Relaxed structures from a DFT study of these cases:
- a 2-atom Rh cluster on bare RuO2(110)
- a single Rh adatom on bare RuO2(110)
- a 3-atom Rh cluster on bare RuO2(110)
- a 4-atom Rh cluster on bare RuO2(110)
- a 5-atom Rh cluster on bare RuO2(110)
- a 6-atom Rh cluster on bare RuO2(110)

They can include metastable forms and reference structures, such as a clean host or a free molecule. Learned potentials proposed many of the starting structures, and made any amorphous part.

A slab (O72Rh5Ru36, net moment 1.1 μB), relaxed in RPBE with the first 36 atoms held:
113
Lattice="11.253 0 0 -4.1649 10.4539 0 0 0 27.3" pbc="T T F"
O 0 0 2
O 8.684 1.742 2
O 6.114 3.484 2
O 3.544 5.227 2
O 0.975 6.969 2
O -1.595 8.711 2
O 2.367 0.725 3.229
Ru 4.342 0.871 3.229
Ru 9.968 0.871 3.229
O 6.316 1.017 3.229
O -0.202 2.467 3.229
Ru 1.772 2.613 3.229
Ru 7.399 2.613 3.229
O 3.747 2.759 3.229
O 8.481 4.21 3.229
Ru -0.797 4.356 3.229
Ru 4.829 4.356 3.229
O 1.177 4.502 3.229
O 5.912 5.952 3.229
Ru 2.259 6.098 3.229
Ru 7.886 6.098 3.229
O -1.393 6.244 3.229
O 3.342 7.694 3.229
Ru -0.31 7.84 3.229
Ru 5.316 7.84 3.229
O 7.291 7.986 3.229
O 0.772 9.437 3.229
Ru -2.88 9.582 3.229
Ru 2.747 9.582 3.229
O 4.721 9.728 3.229
O 0 0 4.457
O 8.684 1.742 4.457
O 6.114 3.484 4.457
O 3.544 5.227 4.457
O 0.975 6.969 4.457
O -1.595 8.711 4.457
O -0.805 4.369 5.148
O 7.88 6.095 5.15
O 5.32 7.823 5.145
O 2.747 9.561 5.143
O 4.343 0.872 5.151
O 1.766 2.619 5.15
O 1.966 0.146 6.432
O 6.717 1.595 6.435
Ru 3.049 1.744 6.399
O -0.597 1.887 6.415
O 4.143 3.337 6.447
Ru 0.49 3.487 6.399
O 8.088 3.621 6.444
Ru 9.163 5.235 6.402
Ru 6.6 6.959 6.4
O 7.679 8.566 6.422
Ru 4.028 8.696 6.39
O 5.106 10.306 6.414
Ru 1.466 10.444 6.388
Ru 7.078 10.452 6.428
Ru 8.689 1.736 6.466
Ru 6.115 3.479 6.467
O 1.569 5.087 6.454
Ru 3.538 5.221 6.495
O 5.511 5.361 6.459
O -0.999 6.835 6.461
Ru 0.972 6.969 6.494
O 2.941 7.103 6.458
Ru -1.607 8.717 6.481
O 0.366 8.853 6.458
O 4.361 0.852 7.638
O -0.803 4.363 7.649
O 1.756 2.662 7.675
O 7.88 6.106 7.692
O 5.317 7.829 7.668
O 2.764 9.559 7.651
O 8.72 1.73 8.434
O 6.142 3.496 8.43
O 7.043 10.44 8.363
O 3.529 5.242 8.482
O 0.971 6.96 8.486
O -1.647 8.681 8.46
O 2.345 0.753 9.436
O 3.75 2.75 9.516
Ru -0.817 4.365 9.544
Ru 4.328 0.889 9.601
O 6.355 0.98 9.587
Ru 7.858 6.114 9.606
Ru 5.34 7.807 9.564
Ru 2.815 9.575 9.6
O -0.205 2.509 9.701
Ru 1.761 2.612 9.7
Ru 7.435 2.59 9.725
O 8.475 4.239 9.742
Ru 4.835 4.325 9.731
Ru -0.371 7.813 9.739
Ru -2.959 9.66 9.723
Ru 10.032 0.841 9.76
O 1.114 4.516 9.806
O 5.912 5.921 9.835
Ru 2.249 6.098 9.831
O -1.428 6.224 9.75
O 3.401 7.677 9.784
O 7.269 7.999 9.84
O 0.809 9.441 9.755
O 4.749 9.675 9.766
O 8.723 1.716 10.834
O 6.035 3.253 11.018
O 3.444 4.995 11.048
O 1.039 7.166 11.03
O -1.594 8.919 10.969
O 0.112 0.208 11.162
Rh 1.272 9.203 11.716
Rh 3.279 0.13 11.879
Rh 5.267 1.607 11.903
Rh 3.141 3.16 11.962
Rh 1.255 1.588 12.083

A slab (O72Rh5Ru36, net moment 6.6 μB), relaxed in r2SCAN+rVV10 with the first 36 atoms held:
113
Lattice="11.253 0 0 -4.1649 10.4539 0 0 0 27.3" pbc="T T F"
O 0 0 2
O 8.684 1.742 2
O 6.114 3.484 2
O 3.544 5.227 2
O 0.975 6.969 2
O -1.595 8.711 2
O 2.367 0.725 3.229
Ru 4.342 0.871 3.229
Ru 9.968 0.871 3.229
O 6.316 1.017 3.229
O -0.202 2.467 3.229
Ru 1.772 2.613 3.229
Ru 7.399 2.613 3.229
O 3.747 2.759 3.229
O 8.481 4.21 3.229
Ru -0.797 4.356 3.229
Ru 4.829 4.356 3.229
O 1.177 4.502 3.229
O 5.912 5.952 3.229
Ru 2.259 6.098 3.229
Ru 7.886 6.098 3.229
O -1.393 6.244 3.229
O 3.342 7.694 3.229
Ru -0.31 7.84 3.229
Ru 5.316 7.84 3.229
O 7.291 7.986 3.229
O 0.772 9.437 3.229
Ru -2.88 9.582 3.229
Ru 2.747 9.582 3.229
O 4.721 9.728 3.229
O 0 0 4.457
O 8.684 1.742 4.457
O 6.114 3.484 4.457
O 3.544 5.227 4.457
O 0.975 6.969 4.457
O -1.595 8.711 4.457
O 4.34 0.872 5.102
O 1.774 2.612 5.102
O -0.793 4.353 5.1
O 7.885 6.099 5.108
O 5.317 7.839 5.108
O 2.742 9.585 5.1
Ru 5.624 0.002 6.327
Ru 3.057 1.742 6.332
Ru 0.491 3.482 6.327
Ru 9.167 5.229 6.336
Ru 6.601 6.969 6.349
Ru 4.035 8.709 6.336
Ru 0 0 6.409
O 1.975 0.147 6.377
O 6.711 1.593 6.378
Ru 8.684 1.742 6.416
O -0.597 1.891 6.378
O 4.138 3.337 6.377
Ru 6.114 3.484 6.409
O 8.089 3.629 6.381
O 1.566 5.082 6.378
Ru 3.544 5.227 6.409
O 5.519 5.374 6.38
O -0.999 6.822 6.381
Ru 0.975 6.969 6.416
O 2.948 7.115 6.381
O 7.683 8.564 6.38
Ru -1.595 8.711 6.409
O 0.383 8.856 6.377
O 5.113 10.309 6.381
O 4.337 0.874 7.584
O 1.777 2.61 7.584
O -0.792 4.351 7.566
O 7.916 6.077 7.581
O 5.286 7.861 7.581
O 2.741 9.586 7.566
O 0.003 0.038 8.325
O 6.111 3.445 8.325
O 3.509 5.21 8.324
O -1.56 8.728 8.324
O 8.684 1.742 8.361
O 0.974 6.969 8.361
O 5.909 5.949 9.308
O 7.293 7.989 9.308
Ru 4.332 0.878 9.438
Ru 1.782 2.606 9.438
Ru -0.78 4.344 9.42
Ru 2.729 9.594 9.42
Ru 4.834 4.364 9.543
Ru 7.869 6.108 9.533
Ru 5.333 7.829 9.533
Ru -2.885 9.573 9.543
Ru 9.957 0.859 9.642
O 6.288 1.021 9.649
O -0.174 2.463 9.649
Ru 7.41 2.624 9.642
O 8.52 4.219 9.608
O 1.191 4.477 9.649
Ru 2.266 6.112 9.643
O -1.387 6.204 9.608
O 3.336 7.734 9.609
Ru -0.317 7.826 9.642
O 0.758 9.461 9.649
O 4.682 9.719 9.608
O 2.366 0.722 9.678
O 3.748 2.762 9.679
O 8.684 1.742 10.75
O 0.975 6.969 10.751
O 6.232 3.687 10.854
O 3.689 5.412 10.855
O -1.74 8.526 10.854
O 6.97 10.251 10.854
Rh 6.901 5.284 11.853
Rh 4.924 6.627 11.852
Rh 8.278 7.311 11.852
Rh 6.301 8.654 11.853
Rh 6.601 6.969 13.694

A slab (O72Rh5Ru36, net moment 4.4 μB), relaxed in RPBE with the first 36 atoms held:
113
Lattice="11.253 0 0 -4.1649 10.4539 0 0 0 27.3" pbc="T T F"
O 0 0 2
O 8.684 1.742 2
O 6.114 3.484 2
O 3.544 5.227 2
O 0.975 6.969 2
O -1.595 8.711 2
O 2.367 0.725 3.229
Ru 4.342 0.871 3.229
Ru 9.968 0.871 3.229
O 6.316 1.017 3.229
O -0.202 2.467 3.229
Ru 1.772 2.613 3.229
Ru 7.399 2.613 3.229
O 3.747 2.759 3.229
O 8.481 4.21 3.229
Ru -0.797 4.356 3.229
Ru 4.829 4.356 3.229
O 1.177 4.502 3.229
O 5.912 5.952 3.229
Ru 2.259 6.098 3.229
Ru 7.886 6.098 3.229
O -1.393 6.244 3.229
O 3.342 7.694 3.229
Ru -0.31 7.84 3.229
Ru 5.316 7.84 3.229
O 7.291 7.986 3.229
O 0.772 9.437 3.229
Ru -2.88 9.582 3.229
Ru 2.747 9.582 3.229
O 4.721 9.728 3.229
O 0 0 4.457
O 8.684 1.742 4.457
O 6.114 3.484 4.457
O 3.544 5.227 4.457
O 0.975 6.969 4.457
O -1.595 8.711 4.457
O 4.339 0.873 5.147
O 1.775 2.611 5.147
O -0.792 4.351 5.147
O 2.741 9.587 5.147
O 7.886 6.098 5.157
O 5.316 7.84 5.157
Ru 5.621 0.004 6.391
O 1.972 0.141 6.438
O 6.714 1.602 6.438
Ru 3.057 1.742 6.402
O -0.6 1.883 6.438
O 4.142 3.343 6.438
Ru 0.493 3.48 6.391
O 8.084 3.626 6.44
O 1.573 5.087 6.437
Ru 9.169 5.228 6.404
O 5.518 5.372 6.439
O -0.997 6.828 6.439
Ru 6.601 6.969 6.414
O 2.947 7.11 6.439
O 7.684 8.566 6.439
Ru 4.034 8.71 6.404
O 0.377 8.851 6.437
O 5.118 10.312 6.441
Ru 8.684 1.742 6.474
Ru 6.114 3.485 6.461
Ru 3.544 5.228 6.459
Ru 0.975 6.969 6.474
Ru -1.595 8.71 6.459
Ru -4.165 10.453 6.462
O -0.791 4.351 7.649
O 2.74 9.587 7.649
O 4.332 0.878 7.676
O 1.782 2.606 7.676
O 7.911 6.08 7.677
O 5.291 7.858 7.677
O -0.006 0.026 8.419
O 8.683 1.742 8.447
O 6.12 3.458 8.418
O 3.516 5.224 8.415
O 0.974 6.969 8.448
O -1.567 8.714 8.414
Ru -0.772 4.339 9.546
O 5.908 5.949 9.493
O 7.294 7.989 9.493
Ru 2.722 9.6 9.546
Ru 4.318 0.888 9.578
Ru 1.796 2.596 9.578
O 8.532 4.226 9.73
Ru 4.834 4.37 9.692
Ru 7.868 6.109 9.686
O -1.39 6.19 9.731
O 3.339 7.748 9.73
Ru 5.335 7.829 9.686
Ru -2.883 9.567 9.692
O 4.67 9.712 9.73
O 2.358 0.709 9.794
Ru 9.965 0.851 9.758
O 6.278 1.015 9.755
O -0.164 2.469 9.754
Ru 7.401 2.634 9.758
O 3.756 2.775 9.794
O 1.19 4.464 9.754
Ru 2.278 6.108 9.758
Ru -0.33 7.831 9.759
O 0.759 9.474 9.755
O 8.683 1.742 10.845
O 0.974 6.969 10.842
O 6.24 3.684 11.038
O 3.684 5.421 11.044
O -1.735 8.516 11.046
O 6.963 10.254 11.035
Rh 6.896 5.261 12.101
Rh 4.9 6.63 12.097
Rh 8.302 7.308 12.098
Rh 6.305 8.677 12.099
Rh 6.6 6.97 13.97

A slab (O72Rh6Ru36, net moment 2.4 μB), relaxed in PBEsol with the first 36 atoms held:
114
Lattice="11.253 0 0 -4.1649 10.4539 0 0 0 27.3" pbc="T T F"
O 0 0 2
O 8.684 1.742 2
O 6.114 3.484 2
O 3.544 5.227 2
O 0.975 6.969 2
O -1.595 8.711 2
O 2.367 0.725 3.229
Ru 4.342 0.871 3.229
Ru 9.968 0.871 3.229
O 6.316 1.017 3.229
O -0.202 2.467 3.229
Ru 1.772 2.613 3.229
Ru 7.399 2.613 3.229
O 3.747 2.759 3.229
O 8.481 4.21 3.229
Ru -0.797 4.356 3.229
Ru 4.829 4.356 3.229
O 1.177 4.502 3.229
O 5.912 5.952 3.229
Ru 2.259 6.098 3.229
Ru 7.886 6.098 3.229
O -1.393 6.244 3.229
O 3.342 7.694 3.229
Ru -0.31 7.84 3.229
Ru 5.316 7.84 3.229
O 7.291 7.986 3.229
O 0.772 9.437 3.229
Ru -2.88 9.582 3.229
Ru 2.747 9.582 3.229
O 4.721 9.728 3.229
O 0 0 4.457
O 8.684 1.742 4.457
O 6.114 3.484 4.457
O 3.544 5.227 4.457
O 0.975 6.969 4.457
O -1.595 8.711 4.457
O 4.356 0.866 5.109
O 1.787 2.61 5.11
O -0.795 4.36 5.113
O 7.88 6.11 5.114
O 5.31 7.853 5.111
O 2.749 9.586 5.113
Ru 3.063 1.739 6.319
Ru 0.501 3.483 6.313
Ru 9.16 5.232 6.318
Ru 6.602 6.976 6.327
Ru 4.029 8.722 6.328
Ru 1.469 10.452 6.325
Ru 0.005 0.004 6.401
O 1.969 0.143 6.367
O 6.712 1.611 6.373
Ru 8.684 1.75 6.386
O -0.598 1.885 6.369
O 4.14 3.349 6.371
Ru 6.108 3.492 6.385
O 8.079 3.63 6.36
O 1.579 5.093 6.378
Ru 3.552 5.231 6.399
O 5.518 5.374 6.358
O -0.994 6.833 6.375
Ru 0.976 6.974 6.383
O 2.949 7.109 6.369
O 7.69 8.577 6.379
Ru -1.597 8.718 6.4
O 0.372 8.854 6.368
O 5.126 10.323 6.381
O 4.347 0.866 7.538
O -0.801 4.321 7.502
O 5.318 7.85 7.54
O 1.796 2.581 7.556
O 7.855 6.131 7.565
O 2.749 9.587 7.57
O 0.021 0.006 8.346
O 8.665 1.701 8.307
O 6.087 3.512 8.306
O 3.599 5.244 8.335
O 1.029 7.059 8.3
O -1.602 8.784 8.336
O 8.488 4.223 9.237
O 1.174 4.534 9.25
O -1.355 6.278 9.172
Ru 4.381 0.878 9.403
Ru -0.793 4.422 9.425
Ru 5.333 7.859 9.404
Ru 1.847 2.66 9.496
Ru 7.394 2.655 9.526
Ru 2.27 6.127 9.533
Ru -0.299 7.865 9.541
Ru 2.75 9.597 9.452
O 2.44 0.771 9.637
Ru 9.933 0.855 9.553
O 6.326 1.033 9.604
O -0.162 2.511 9.572
O 3.807 2.743 9.565
Ru 4.867 4.376 9.603
O 5.93 6.019 9.621
Ru 7.942 6.102 9.552
O 3.375 7.722 9.604
O 7.272 7.996 9.612
O 0.791 9.46 9.628
Ru -2.867 9.621 9.625
O 4.712 9.713 9.586
O 8.758 1.917 10.738
O 0.888 6.84 10.748
O 0.08 0.177 10.793
O 6.324 3.727 10.823
O 3.406 5.065 10.772
O -1.696 8.548 10.803
Rh 0.322 2.114 11.49
Rh 9.512 3.554 11.653
Rh 1.965 4.037 11.695
Rh -0.086 5.345 11.684
Rh -2.042 6.807 11.679
Rh 7.564 4.994 11.787

A slab (O72Rh6Ru36, net moment 2.3 μB), relaxed in PBEsol with the first 36 atoms held:
114
Lattice="11.253 0 0 -4.1649 10.4539 0 0 0 27.3" pbc="T T F"
O 0 0 2
O 8.684 1.742 2
O 6.114 3.484 2
O 3.544 5.227 2
O 0.975 6.969 2
O -1.595 8.711 2
O 2.367 0.725 3.229
Ru 4.342 0.871 3.229
Ru 9.968 0.871 3.229
O 6.316 1.017 3.229
O -0.202 2.467 3.229
Ru 1.772 2.613 3.229
Ru 7.399 2.613 3.229
O 3.747 2.759 3.229
O 8.481 4.21 3.229
Ru -0.797 4.356 3.229
Ru 4.829 4.356 3.229
O 1.177 4.502 3.229
O 5.912 5.952 3.229
Ru 2.259 6.098 3.229
Ru 7.886 6.098 3.229
O -1.393 6.244 3.229
O 3.342 7.694 3.229
Ru -0.31 7.84 3.229
Ru 5.316 7.84 3.229
O 7.291 7.986 3.229
O 0.772 9.437 3.229
Ru -2.88 9.582 3.229
Ru 2.747 9.582 3.229
O 4.721 9.728 3.229
O 0 0 4.457
O 8.684 1.742 4.457
O 6.114 3.484 4.457
O 3.544 5.227 4.457
O 0.975 6.969 4.457
O -1.595 8.711 4.457
O 4.35 0.866 5.111
O 1.776 2.61 5.119
O -0.793 4.354 5.12
O 7.88 6.104 5.109
O 5.304 7.849 5.106
O 2.746 9.584 5.111
Ru 3.055 1.742 6.33
Ru 0.494 3.48 6.333
Ru 9.165 5.23 6.32
Ru 6.597 6.973 6.312
Ru 4.026 8.716 6.319
Ru 1.467 10.45 6.325
O 1.972 0.138 6.375
O 6.715 1.607 6.369
Ru 8.688 1.741 6.384
O -0.597 1.879 6.371
O 4.145 3.341 6.367
Ru 6.113 3.484 6.405
O 8.084 3.622 6.377
O 1.579 5.084 6.368
Ru 3.553 5.221 6.383
O 5.521 5.362 6.364
O -0.99 6.829 6.376
Ru 0.98 6.964 6.386
O 2.95 7.102 6.366
O 7.695 8.569 6.367
Ru -1.593 8.711 6.398
O 0.373 8.846 6.368
O 5.125 10.313 6.37
Ru -4.159 10.449 6.394
O 4.343 0.867 7.536
O -0.822 4.38 7.539
O 7.861 6.117 7.545
O 5.311 7.847 7.528
O 1.807 2.586 7.573
O 2.746 9.579 7.561
O 8.641 1.683 8.303
O 3.601 5.219 8.299
O 1.016 7.028 8.306
O -1.59 8.719 8.339
O -4.139 10.397 8.322
O 6.09 3.469 8.352
O -0.227 2.433 9.161
O 1.202 4.52 9.191
Ru 4.322 0.877 9.4
Ru 5.284 7.859 9.393
Ru 2.747 9.575 9.446
Ru 9.972 0.853 9.531
Ru -0.734 4.301 9.474
Ru 2.294 6.076 9.523
Ru 7.824 6.133 9.46
Ru -0.248 7.876 9.55
O 2.395 0.743 9.623
O 6.282 0.984 9.571
Ru 7.381 2.541 9.553
Ru 1.71 2.641 9.574
O 3.727 2.717 9.624
O 8.478 4.23 9.567
Ru 4.808 4.356 9.611
O 5.87 6.002 9.582
O -1.416 6.224 9.589
O 3.343 7.696 9.597
O 7.231 7.99 9.577
O 0.787 9.476 9.572
Ru -2.872 9.569 9.605
O 4.706 9.723 9.608
O 0.93 6.817 10.73
O 0.126 0.158 10.789
O 8.807 1.845 10.758
O 6.206 3.59 10.767
O 3.374 5.01 10.826
O -1.656 8.563 10.781
Rh 7.864 4.576 11.514
Rh -1.905 6.643 11.503
Rh 0.581 1.844 11.728
Rh 9.925 3.273 11.721
Rh 0.137 5.2 11.691
Rh 2.076 3.793 11.794

A slab (O72Rh6Ru36, net moment 2.5 μB), relaxed in PBEsol with the first 36 atoms held:
114
Lattice="11.253 0 0 -4.1649 10.4539 0 0 0 27.3" pbc="T T F"
O 0 0 2
O 8.684 1.742 2
O 6.114 3.484 2
O 3.544 5.227 2
O 0.975 6.969 2
O -1.595 8.711 2
O 2.367 0.725 3.229
Ru 4.342 0.871 3.229
Ru 9.968 0.871 3.229
O 6.316 1.017 3.229
O -0.202 2.467 3.229
Ru 1.772 2.613 3.229
Ru 7.399 2.613 3.229
O 3.747 2.759 3.229
O 8.481 4.21 3.229
Ru -0.797 4.356 3.229
Ru 4.829 4.356 3.229
O 1.177 4.502 3.229
O 5.912 5.952 3.229
Ru 2.259 6.098 3.229
Ru 7.886 6.098 3.229
O -1.393 6.244 3.229
O 3.342 7.694 3.229
Ru -0.31 7.84 3.229
Ru 5.316 7.84 3.229
O 7.291 7.986 3.229
O 0.772 9.437 3.229
Ru -2.88 9.582 3.229
Ru 2.747 9.582 3.229
O 4.721 9.728 3.229
O 0 0 4.457
O 8.684 1.742 4.457
O 6.114 3.484 4.457
O 3.544 5.227 4.457
O 0.975 6.969 4.457
O -1.595 8.711 4.457
O 4.34 0.859 5.111
O 1.784 2.599 5.105
O -0.795 4.346 5.107
O 7.878 6.095 5.112
O 5.293 7.83 5.111
O 2.733 9.577 5.11
Ru 3.064 1.731 6.32
Ru 0.491 3.479 6.307
Ru 9.172 5.22 6.309
Ru 6.586 6.97 6.316
Ru 4.02 8.701 6.324
Ru 1.455 10.445 6.325
O 1.958 0.133 6.383
O 6.713 1.592 6.356
Ru 8.684 1.73 6.375
O -0.601 1.878 6.365
O 4.144 3.341 6.372
Ru 6.116 3.472 6.398
O 8.084 3.617 6.378
O 1.569 5.086 6.37
Ru 3.538 5.221 6.402
O 5.513 5.354 6.396
O -1.003 6.826 6.365
Ru 0.963 6.963 6.412
O 2.935 7.098 6.397
O 7.676 8.571 6.358
Ru -1.607 8.706 6.387
O 0.364 8.842 6.391
O 5.114 10.303 6.351
Ru 7.076 10.45 6.395
O 1.778 2.603 7.519
O -0.76 4.349 7.534
O 7.88 6.12 7.513
O 2.738 9.58 7.548
O 4.347 0.865 7.561
O 5.309 7.868 7.556
O 8.674 1.664 8.283
O 6.066 3.392 8.332
O 3.503 5.193 8.337
O -1.635 8.709 8.313
O 7.043 10.433 8.333
O 0.942 6.946 8.357
O 8.48 4.149 9.238
Ru 4.345 0.83 9.444
Ru 1.77 2.567 9.385
Ru 7.86 5.987 9.423
Ru 2.696 9.559 9.416
O 2.385 0.714 9.546
O -0.178 2.436 9.511
Ru 7.44 2.545 9.544
Ru -0.802 4.271 9.469
Ru 4.773 4.258 9.549
O 5.872 5.936 9.492
O -1.43 6.179 9.466
Ru 5.259 7.868 9.479
Ru 9.924 0.871 9.611
O 3.716 2.684 9.579
O 1.184 4.411 9.604
Ru 2.232 6.06 9.613
O 3.278 7.711 9.566
Ru -0.379 7.855 9.579
O 7.242 7.945 9.638
O 0.734 9.417 9.612
Ru -2.902 9.606 9.584
O 6.308 0.97 9.658
O 4.65 9.698 9.657
O 11.229 0.013 10.658
O 6.219 3.536 10.747
O 3.618 5.309 10.802
O 0.831 6.795 10.785
O -1.82 8.575 10.847
O 8.851 2.002 10.901
Rh 5.32 6.291 11.419
Rh -0.806 5.875 11.45
Rh 7.971 7.227 11.547
Rh 7.327 4.85 11.705
Rh 9.428 3.64 11.852
Rh -2.259 5.728 13.344

A slab (O72Rh6Ru36, net moment 3.2 μB), relaxed in PBEsol with the first 36 atoms held:
114
Lattice="11.253 0 0 -4.1649 10.4539 0 0 0 27.3" pbc="T T F"
O 0 0 2
O 8.684 1.742 2
O 6.114 3.484 2
O 3.544 5.227 2
O 0.975 6.969 2
O -1.595 8.711 2
O 2.367 0.725 3.229
Ru 4.342 0.871 3.229
Ru 9.968 0.871 3.229
O 6.316 1.017 3.229
O -0.202 2.467 3.229
Ru 1.772 2.613 3.229
Ru 7.399 2.613 3.229
O 3.747 2.759 3.229
O 8.481 4.21 3.229
Ru -0.797 4.356 3.229
Ru 4.829 4.356 3.229
O 1.177 4.502 3.229
O 5.912 5.952 3.229
Ru 2.259 6.098 3.229
Ru 7.886 6.098 3.229
O -1.393 6.244 3.229
O 3.342 7.694 3.229
Ru -0.31 7.84 3.229
Ru 5.316 7.84 3.229
O 7.291 7.986 3.229
O 0.772 9.437 3.229
Ru -2.88 9.582 3.229
Ru 2.747 9.582 3.229
O 4.721 9.728 3.229
O 0 0 4.457
O 8.684 1.742 4.457
O 6.114 3.484 4.457
O 3.544 5.227 4.457
O 0.975 6.969 4.457
O -1.595 8.711 4.457
O 4.345 0.875 5.111
O 1.787 2.612 5.111
O -0.784 4.355 5.113
O 7.889 6.101 5.113
O 5.309 7.853 5.109
O 2.736 9.594 5.108
Ru 5.622 0.006 6.323
Ru 3.068 1.745 6.326
Ru 0.494 3.488 6.326
Ru -2.072 5.219 6.317
Ru 6.596 6.982 6.313
Ru 4.026 8.716 6.318
Ru 0.001 0.009 6.401
O 1.97 0.144 6.365
O 6.723 1.605 6.372
Ru 8.693 1.739 6.39
O -0.595 1.889 6.356
O 4.15 3.357 6.379
Ru 6.121 3.489 6.387
O 8.092 3.622 6.357
O 1.578 5.092 6.377
Ru 3.547 5.234 6.405
O 5.518 5.369 6.367
O -0.992 6.832 6.371
Ru 0.981 6.969 6.402
O 2.948 7.109 6.366
O 7.692 8.579 6.375
Ru -1.59 8.714 6.385
O 0.38 8.848 6.365
O 5.124 10.313 6.368
O 1.78 2.619 7.537
O 7.858 6.086 7.503
O 2.741 9.586 7.534
O 4.346 0.875 7.567
O -0.755 4.338 7.564
O 5.278 7.852 7.554
O -0.001 0.057 8.333
O 8.72 1.722 8.31
O 6.083 3.452 8.303
O 3.541 5.247 8.348
O 1.047 6.989 8.335
O -1.529 8.797 8.298
O 8.486 4.217 9.229
O -1.371 6.295 9.165
O 7.324 7.997 9.256
Ru 1.781 2.638 9.402
Ru 7.95 6.123 9.431
Ru 2.739 9.622 9.4
Ru 4.353 0.88 9.45
Ru 7.436 2.623 9.526
Ru -0.289 7.862 9.541
Ru 5.336 7.926 9.495
Ru -2.855 9.603 9.532
O 2.38 0.769 9.598
Ru 9.978 0.908 9.603
O 6.327 1.032 9.602
O -0.148 2.51 9.621
O 3.733 2.745 9.579
Ru 4.83 4.313 9.555
Ru -0.821 4.413 9.558
O 1.188 4.487 9.61
O 5.943 6.003 9.566
Ru 2.288 6.124 9.625
O 3.359 7.779 9.634
O 0.787 9.463 9.623
O 4.688 9.773 9.56
O 6.255 3.624 10.741
O -1.681 8.584 10.744
O 8.832 2.03 10.811
O 3.678 5.364 10.784
O 0.858 6.812 10.799
O 6.99 10.243 10.774
Rh 5.378 6.315 11.483
Rh 7.483 4.944 11.661
Rh -0.629 5.844 11.677
Rh -2.709 7.124 11.68
Rh 6.557 8.533 11.715
Rh 9.534 3.65 11.783

A slab (O72Rh6Ru36, net moment 3.7 μB), relaxed in PBEsol with the first 36 atoms held:
114
Lattice="11.253 0 0 -4.1649 10.4539 0 0 0 27.3" pbc="T T F"
O 0 0 2
O 8.684 1.742 2
O 6.114 3.484 2
O 3.544 5.227 2
O 0.975 6.969 2
O -1.595 8.711 2
O 2.367 0.725 3.229
Ru 4.342 0.871 3.229
Ru 9.968 0.871 3.229
O 6.316 1.017 3.229
O -0.202 2.467 3.229
Ru 1.772 2.613 3.229
Ru 7.399 2.613 3.229
O 3.747 2.759 3.229
O 8.481 4.21 3.229
Ru -0.797 4.356 3.229
Ru 4.829 4.356 3.229
O 1.177 4.502 3.229
O 5.912 5.952 3.229
Ru 2.259 6.098 3.229
Ru 7.886 6.098 3.229
O -1.393 6.244 3.229
O 3.342 7.694 3.229
Ru -0.31 7.84 3.229
Ru 5.316 7.84 3.229
O 7.291 7.986 3.229
O 0.772 9.437 3.229
Ru -2.88 9.582 3.229
Ru 2.747 9.582 3.229
O 4.721 9.728 3.229
O 0 0 4.457
O 8.684 1.742 4.457
O 6.114 3.484 4.457
O 3.544 5.227 4.457
O 0.975 6.969 4.457
O -1.595 8.711 4.457
O 4.34 0.868 5.111
O 1.782 2.595 5.108
O -0.789 4.338 5.105
O 7.883 6.092 5.104
O 5.298 7.844 5.104
O 2.731 9.594 5.106
Ru 5.618 0.004 6.324
Ru 3.058 1.725 6.325
Ru 0.49 3.472 6.316
Ru -2.069 5.216 6.298
O -0.989 6.823 6.345
Ru 6.585 6.967 6.297
Ru 4.022 8.717 6.311
O 1.959 0.126 6.383
O 6.713 1.603 6.383
Ru 8.683 1.736 6.417
O -0.604 1.872 6.379
O 4.136 3.342 6.37
Ru 6.104 3.48 6.398
O 8.076 3.62 6.376
O 1.571 5.08 6.357
Ru 3.537 5.221 6.411
O 5.507 5.36 6.37
Ru 0.978 6.964 6.376
O 2.948 7.104 6.368
O 7.685 8.568 6.365
Ru -1.598 8.7 6.395
O 0.373 8.844 6.367
O 5.115 10.312 6.366
Ru 7.078 10.446 6.406
O 1.771 2.6 7.533
O -0.767 4.308 7.537
O 7.912 6.146 7.468
O 5.3 7.888 7.535
O 2.741 9.589 7.533
O 4.337 0.862 7.572
O 6.038 3.411 8.33
O 0.991 6.965 8.28
O -1.585 8.756 8.321
O 7.057 10.435 8.349
O 8.684 1.659 8.359
O 3.488 5.215 8.35
O 8.444 4.163 9.086
O 5.952 5.917 9.062
O -1.373 6.214 9.171
Ru 1.759 2.587 9.395
Ru 7.901 6.024 9.392
Ru 2.706 9.573 9.399
Ru 4.342 0.867 9.452
Ru -0.864 4.338 9.521
O 3.264 7.699 9.546
Ru -0.296 7.799 9.529
Ru 5.242 7.763 9.482
O 2.374 0.739 9.6
Ru 9.96 0.801 9.649
O 6.301 0.998 9.644
O -0.18 2.429 9.611
Ru 7.393 2.605 9.572
O 3.724 2.741 9.631
O 1.133 4.423 9.572
Ru 4.832 4.38 9.588
Ru 2.172 6.073 9.582
O 7.245 7.921 9.583
O 0.763 9.431 9.606
Ru -2.867 9.597 9.57
O 4.648 9.651 9.647
O -1.659 8.551 10.741
O 8.771 1.896 10.814
O 6.239 3.66 10.787
O 3.456 5.233 10.804
O 0.763 6.716 10.823
O 6.971 10.185 10.823
Rh 4.938 6.317 11.455
Rh -2.267 6.854 11.548
Rh 6.816 8.166 11.523
Rh 9.13 3.669 11.605
Rh 7.138 5.232 11.632
Rh -0.388 5.365 11.776
